Relaxed surfaces of Ti2Pd9Sb (P4/mmm)

Miller indices refer to the conventional cell with roughly a = 4.0 Å, c = 11.9 Å. A slab's termination, or an adsorbate's site, needn't be the most stable one. Unless it was free, the lattice is the bulk crystal's, which may come from another functional.

A (001) slab (9 Pd, 1 Sb and 2 Ti atoms), relaxed in RPBE with the first 4 atoms held:
12
Lattice="3.9966 0 0 0 3.9966 0 0 0 24.6006" pbc="T T F"
Pd 1.998 0 11.228
Pd 0 1.998 11.228
Ti 0 0 13.193
Pd 1.998 1.998 13.18
Pd 1.998 0 7.386
Pd 0 1.998 7.386
Ti 0 0 9.155
Pd 1.998 1.998 9.273
Pd 1.998 0 15.11
Pd 0 1.998 15.11
Pd 1.998 1.998 17.172
Sb 0 0 17.267

A (001) slab with H added as an adsorbate (1 H, 18 Pd, 2 Sb and 4 Ti atoms), relaxed in RPBE with the first 16 atoms held:
25
Lattice="3.9966 3.9966 0 -3.9966 3.9966 0 0 0 24.6006" pbc="T T F"
Sb 0 0 6.084
Sb 0 3.997 6.084
Pd -1.998 1.998 6.179
Pd 1.998 1.998 6.179
Pd 0 1.998 8.24
Pd -1.998 3.997 8.24
Pd 1.998 3.997 8.24
Pd 0 5.995 8.24
Ti 0 0 10.158
Pd -1.998 1.998 10.171
Pd 1.998 1.998 10.171
Ti 0 3.997 10.158
Pd 0 1.998 12.123
Pd -1.998 3.997 12.123
Pd 1.998 3.997 12.123
Pd 0 5.995 12.123
Pd 1.999 1.998 14.048
Pd -1.998 1.998 14.081
Ti 0 3.998 14.15
Ti 0 7.992 14.15
Pd 0.005 1.998 15.956
Pd -1.998 4.001 15.956
Pd 1.998 3.992 15.956
Pd -0.005 5.995 15.955
H 1.995 1.998 16.317

A (001) slab with H added as an adsorbate (1 H, 18 Pd, 2 Sb and 4 Ti atoms), relaxed in RPBE with the first 16 atoms held:
25
Lattice="3.9966 3.9966 0 -3.9966 3.9966 0 0 0 24.6006" pbc="T T F"
Sb 0 0 6.084
Sb 0 3.997 6.084
Pd -1.998 1.998 6.179
Pd 1.998 1.998 6.179
Pd 0 1.998 8.24
Pd -1.998 3.997 8.24
Pd 1.998 3.997 8.24
Pd 0 5.995 8.24
Ti 0 0 10.158
Pd -1.998 1.998 10.171
Pd 1.998 1.998 10.171
Ti 0 3.997 10.158
Pd 0 1.998 12.123
Pd -1.998 3.997 12.123
Pd 1.998 3.997 12.123
Pd 0 5.995 12.123
Pd -1.998 1.998 14.08
Pd 1.998 1.998 14.08
Ti 0 0 14.173
Ti 0 3.997 14.169
Pd 0 2.002 15.988
Pd -1.994 3.997 15.988
Pd 1.994 3.997 15.988
Pd 0 5.991 15.988
H 0 0 16.261

A (001) slab with H added as an adsorbate (1 H, 18 Pd, 2 Sb and 4 Ti atoms), relaxed in RPBE with the first 16 atoms held:
25
Lattice="3.9966 3.9966 0 -3.9966 3.9966 0 0 0 24.6006" pbc="T T F"
Pd 0 1.998 6.136
Pd -1.998 3.997 6.136
Pd 1.998 3.997 6.136
Pd 0 5.995 6.136
Ti 0 0 7.905
Ti 0 3.997 7.905
Pd -1.998 1.998 8.023
Pd 1.998 1.998 8.023
Pd 0 1.998 9.978
Pd -1.998 3.997 9.978
Pd 1.998 3.997 9.978
Pd 0 5.995 9.978
Ti 0 0 11.943
Pd -1.998 1.998 11.93
Pd 1.998 1.998 11.93
Ti 0 3.997 11.943
Pd 0.009 1.998 13.866
Pd -1.998 4.005 13.866
Pd 1.998 3.988 13.866
Pd -0.009 5.995 13.866
Pd -1.998 1.998 15.861
Sb 0 0 16.007
Sb 0 3.997 16.007
Pd 1.998 1.998 16.081
H 1.998 1.998 17.672

A (001) slab with CO added as an adsorbate (1 C, 1 O, 18 Pd, 2 Sb and 4 Ti atoms), relaxed in RPBE with the first 16 atoms held:
26
Lattice="3.9966 3.9966 0 -3.9966 3.9966 0 0 0 24.6006" pbc="T T F"
Sb 0 0 6.084
Sb 0 3.997 6.084
Pd -1.998 1.998 6.179
Pd 1.998 1.998 6.179
Pd 0 1.998 8.24
Pd -1.998 3.997 8.24
Pd 1.998 3.997 8.24
Pd 0 5.995 8.24
Ti 0 0 10.158
Pd -1.998 1.998 10.171
Pd 1.998 1.998 10.171
Ti 0 3.997 10.158
Pd 0 1.998 12.123
Pd -1.998 3.997 12.123
Pd 1.998 3.997 12.123
Pd 0 5.995 12.123
Pd -1.936 1.936 14.089
Pd 1.959 2.038 14.058
Ti -3.97 3.97 14.129
Ti -0.025 4.022 14.142
Pd -2.03 4.014 15.912
Pd -0.017 6.027 15.912
Pd -0.037 2.081 16.08
Pd 1.916 4.034 16.081
C 1.131 2.865 17.576
O 1.309 2.686 18.719

A (001) slab with CO added as an adsorbate (1 C, 1 O, 18 Pd, 2 Sb and 4 Ti atoms), relaxed in RPBE with the first 16 atoms held:
26
Lattice="3.9966 3.9966 0 -3.9966 3.9966 0 0 0 24.6006" pbc="T T F"
Sb 0 0 6.084
Sb 0 3.997 6.084
Pd -1.998 1.998 6.179
Pd 1.998 1.998 6.179
Pd 0 1.998 8.24
Pd -1.998 3.997 8.24
Pd 1.998 3.997 8.24
Pd 0 5.995 8.24
Ti 0 0 10.158
Pd -1.998 1.998 10.171
Pd 1.998 1.998 10.171
Ti 0 3.997 10.158
Pd 0 1.998 12.123
Pd -1.998 3.997 12.123
Pd 1.998 3.997 12.123
Pd 0 5.995 12.123
Pd -1.9 1.998 14.081
Pd 1.901 1.998 14.081
Ti -0.001 4.022 14.171
Ti 0 7.967 14.172
Pd -2 3.996 15.945
Pd 1.998 3.995 15.945
Pd 0 5.993 15.914
Pd -0.002 1.999 16.195
C 0.005 2.024 18.122
O 0.013 2.04 19.277

A (001) slab with CO added as an adsorbate (1 C, 1 O, 18 Pd, 2 Sb and 4 Ti atoms), relaxed in RPBE with the first 16 atoms held:
26
Lattice="3.9966 3.9966 0 -3.9966 3.9966 0 0 0 24.6006" pbc="T T F"
Sb 0 0 6.084
Sb 0 3.997 6.084
Pd -1.998 1.998 6.179
Pd 1.998 1.998 6.179
Pd 0 1.998 8.24
Pd -1.998 3.997 8.24
Pd 1.998 3.997 8.24
Pd 0 5.995 8.24
Ti 0 0 10.158
Pd -1.998 1.998 10.171
Pd 1.998 1.998 10.171
Ti 0 3.997 10.158
Pd 0 1.998 12.123
Pd -1.998 3.997 12.123
Pd 1.998 3.997 12.123
Pd 0 5.995 12.123
Pd -1.998 1.998 14.025
Pd 1.997 1.998 14.098
Ti -0.001 3.997 14.105
Ti 3.996 3.996 14.105
Pd -0.017 1.998 15.986
Pd -1.999 3.98 15.985
Pd 1.997 4.013 15.985
Pd 0.015 5.995 15.984
C -1.994 1.998 17.015
O -1.998 1.998 18.217
